Relaxed crystal structures

HgPd2S3 (P-3m1), relaxed in r2SCAN:
{"group": "P-3m1", "cell": {"a": 7.068, "c": 5.283}, "sites": [["Hg", "2d", "1/3", "2/3", 0.3776], ["Pd", "1a", 0, 0, 0], ["Pd", "3e", 0.5, 0, 0], ["S", "6i", 0.1729, 0.8271, 0.7683]]}

Hg4S3 (Pm-3n), relaxed in r2SCAN:
{"group": "Pm-3n", "cell": {"a": 7.287}, "sites": [["Hg", "2a", 0, 0, 0], ["Hg", "6c", 0.25, 0, 0.5], ["S", "6d", 0.25, 0.5, 0]]}

Hg2Ge3S7 (P2), relaxed in r2SCAN:
{"group": "P2", "cell": {"a": 7.972, "b": 5.421, "c": 7.532, "beta": 103.74}, "sites": [["Hg", "1a", 0, 0, 0], ["Hg", "1b", 0, 0.5238, 0.5], ["Ge", "1d", 0.5, 0.8099, 0.5], ["Ge", "2e", 0.3939, 0.3171, 0.7611], ["S", "1c", 0.5, 0.0751, 0], ["S", "2e", 0.2827, 0.0524, 0.5308], ["S", "2e", 0.6148, 0.5685, 0.7374], ["S", "2e", 0.1686, 0.5258, 0.8004]]}

Hg3Ga6S11 (P1), relaxed in r2SCAN:
{"group": "P1", "cell": {"a": 7.59, "b": 8.369, "c": 8.486, "alpha": 73.82, "beta": 101.92, "gamma": 115.35}, "sites": [["Hg", "1a", 0, 0, 0], ["Hg", "1a", 0.9856, 0.5591, 0.8399], ["Hg", "1a", 0.8301, 0.8854, 0.4962], ["Ga", "1a", 0.5602, 0.3755, 0.5014], ["Ga", "1a", 0.4114, 0.7149, 0.1715], ["Ga", "1a", 0.6361, 0.1983, 0.1714], ["Ga", "1a", 0.0559, 0.3892, 0.4896], ["Ga", "1a", 0.4684, 0.5407, 0.8384], ["Ga", "1a", 0.3273, 0.871, 0.5197], ["S", "1a", 0.4103, 0.1567, 0.3445], ["S", "1a", 0.8222, 0.3202, 0.6579], ["S", "1a", 0.2613, 0.4862, 0.0253], ["S", "1a", 0.6672, 0.6478, 0.3237], ["S", "1a", 0.1296, 0.8761, 0.6798], ["S", "1a", 0.5075, -0.0065, 0.0166], ["S", "1a", 0.9337, 0.2021, 0.3088], ["S", "1a", 0.3207, 0.3335, 0.6648], ["S", "1a", 0.7194, 0.489, 0.0122], ["S", "1a", 0.1733, 0.6807, 0.3341], ["S", "1a", 0.5837, 0.8334, 0.6946]]}

Hg6Ge3S11 (P1), relaxed in r2SCAN:
{"group": "P1", "cell": {"a": 8.178, "b": 9.201, "c": 8.312, "alpha": 70.54, "beta": 104.67, "gamma": 119.92}, "sites": [["Hg", "1a", 0, 0, 0], ["Hg", "1a", 0.4535, 0.5372, 0.7564], ["Hg", "1a", 0.781, 0.8582, 0.4926], ["Hg", "1a", 0.5405, 0.3672, 0.4908], ["Hg", "1a", 0.059, 0.3714, 0.4847], ["Hg", "1a", 0.3364, 0.874, 0.5224], ["Ge", "1a", 0.967, 0.5331, 0.8334], ["Ge", "1a", 0.376, 0.7232, 0.1527], ["Ge", "1a", 0.6396, 0.1816, 0.1536], ["S", "1a", 0.4254, 0.1643, 0.289], ["S", "1a", 0.8345, 0.3326, 0.6874], ["S", "1a", 0.2254, 0.5167, 0.0003], ["S", "1a", 0.6239, 0.6705, 0.2758], ["S", "1a", 0.0627, 0.8075, 0.6875], ["S", "1a", 0.4863, -0.0053, -0.0158], ["S", "1a", 0.8999, 0.1614, 0.289], ["S", "1a", 0.2901, 0.2646, 0.6856], ["S", "1a", 0.7479, 0.4641, 0.0032], ["S", "1a", 0.1596, 0.6793, 0.3012], ["S", "1a", 0.6118, 0.8436, 0.7187]]}

Hg3Ga6S11 (P1), relaxed in r2SCAN:
{"group": "P1", "cell": {"a": 6.665, "b": 8.481, "c": 9.247, "alpha": 110.3, "beta": 89.23, "gamma": 74.85}, "sites": [["Hg", "1a", 0, 0, 0], ["Hg", "1a", 0.7595, 0.2299, 0.495], ["Hg", "1a", 0.9039, 0.75, 0.3111], ["Ga", "1a", 0.4752, 0.5173, 0.2239], ["Ga", "1a", 0.3492, 0.0129, 0.4192], ["Ga", "1a", 0.1479, 0.5044, 0.5825], ["Ga", "1a", 0.5837, 0.7556, 0.6737], ["Ga", "1a", 0.4061, 0.2658, 0.8464], ["Ga", "1a", 0.8024, 0.506, 0.9059], ["S", "1a", 0.365, 0.2869, 0.0914], ["S", "1a", 0.8175, 0.4764, 0.145], ["S", "1a", 0.2579, 0.7824, 0.2446], ["S", "1a", 0.6384, 0.0125, 0.2913], ["S", "1a", 0.1061, 0.256, 0.4048], ["S", "1a", 0.4698, 0.5284, 0.4915], ["S", "1a", 0.9084, 0.7539, 0.5926], ["S", "1a", 0.3408, 0.0105, 0.6712], ["S", "1a", 0.743, 0.2432, 0.7673], ["S", "1a", 0.1461, 0.504, 0.8302], ["S", "1a", 0.5605, 0.7449, 0.9081]]}

Hg3Ga6S11 (P1), relaxed in r2SCAN:
{"group": "P1", "cell": {"a": 7.348, "b": 8.26, "c": 9.147, "alpha": 73.23, "beta": 103.49, "gamma": 116.73}, "sites": [["Hg", "1a", 0, 0, 0], ["Hg", "1a", 0.4922, 0.7504, 0.1073], ["Hg", "1a", 0.7186, 0.1896, 0.1127], ["Ga", "1a", 1.0413, 0.5538, 0.7848], ["Ga", "1a", 0.8599, 0.8747, 0.4727], ["Ga", "1a", 0.6049, 0.3717, 0.4761], ["Ga", "1a", 0.113, 0.3921, 0.476], ["Ga", "1a", 0.5425, 0.5523, 0.7847], ["Ga", "1a", 0.3603, 0.8785, 0.4646], ["S", "1a", 0.4605, 0.1696, 0.3208], ["S", "1a", 0.8798, 0.326, 0.6411], ["S", "1a", 0.303, 0.487, 0.9361], ["S", "1a", 0.7345, 0.6614, 0.3214], ["S", "1a", 0.1456, 0.8488, 0.6321], ["S", "1a", 0.4498, 0.017, 0.9424], ["S", "1a", 0.9917, 0.172, 0.3291], ["S", "1a", 0.3801, 0.3295, 0.6375], ["S", "1a", 0.8326, 0.545, 0.937], ["S", "1a", 0.2042, 0.6682, 0.3144], ["S", "1a", 0.6433, 0.8496, 0.6331]]}

Hg3Al6S11 (P1), relaxed in r2SCAN:
{"group": "P1", "cell": {"a": 7.559, "b": 8.36, "c": 8.475, "alpha": 73.99, "beta": 101.71, "gamma": 115.27}, "sites": [["Hg", "1a", 0, 0, 0], ["Hg", "1a", 0.9881, 0.5678, 0.8376], ["Hg", "1a", 0.8292, 0.8871, 0.4873], ["Al", "1a", 0.56, 0.3754, 0.4995], ["Al", "1a", 0.41, 0.7146, 0.1701], ["Al", "1a", 0.6376, 0.2002, 0.1678], ["Al", "1a", 0.0556, 0.3905, 0.4877], ["Al", "1a", 0.4668, 0.5417, 0.8347], ["Al", "1a", 0.3274, 0.8732, 0.5147], ["S", "1a", 0.4175, 0.1575, 0.3451], ["S", "1a", 0.8241, 0.3291, 0.6516], ["S", "1a", 0.2637, 0.493, 0.0201], ["S", "1a", 0.6602, 0.6435, 0.321], ["S", "1a", 0.1293, 0.8806, 0.671], ["S", "1a", 0.5088, 0.9915, 0.0214], ["S", "1a", 0.9321, 0.2074, 0.3068], ["S", "1a", 0.3215, 0.3404, 0.6582], ["S", "1a", 0.7124, 0.4845, 0.0056], ["S", "1a", 0.1768, 0.6798, 0.3347], ["S", "1a", 0.5779, 0.8295, 0.6886]]}

Hg3Ga6S11 (P1), relaxed in PBEsol:
{"group": "P1", "cell": {"a": 7.515, "b": 8.298, "c": 8.397, "alpha": 73.69, "beta": 102.06, "gamma": 115.61}, "sites": [["Hg", "1a", 0, 0, 0], ["Hg", "1a", 0.9866, 0.5528, 0.8381], ["Hg", "1a", 0.8266, 0.8825, 0.5026], ["Ga", "1a", 0.5622, 0.3752, 0.5021], ["Ga", "1a", 0.4118, 0.7138, 0.1724], ["Ga", "1a", 0.638, 0.1979, 0.1719], ["Ga", "1a", 0.058, 0.3858, 0.4919], ["Ga", "1a", 0.4714, 0.5401, 0.8419], ["Ga", "1a", 0.3263, 0.8708, 0.5226], ["S", "1a", 0.4057, 0.1564, 0.3418], ["S", "1a", 0.8206, 0.3101, 0.6632], ["S", "1a", 0.2591, 0.4775, 0.0308], ["S", "1a", 0.675, 0.6508, 0.3231], ["S", "1a", 0.1299, 0.8764, 0.6875], ["S", "1a", 0.5061, 0.994, 0.0117], ["S", "1a", 0.9379, 0.1975, 0.3087], ["S", "1a", 0.3224, 0.3279, 0.6701], ["S", "1a", 0.7285, 0.4946, 0.0175], ["S", "1a", 0.1704, 0.6799, 0.3343], ["S", "1a", 0.5875, 0.8381, 0.7011]]}
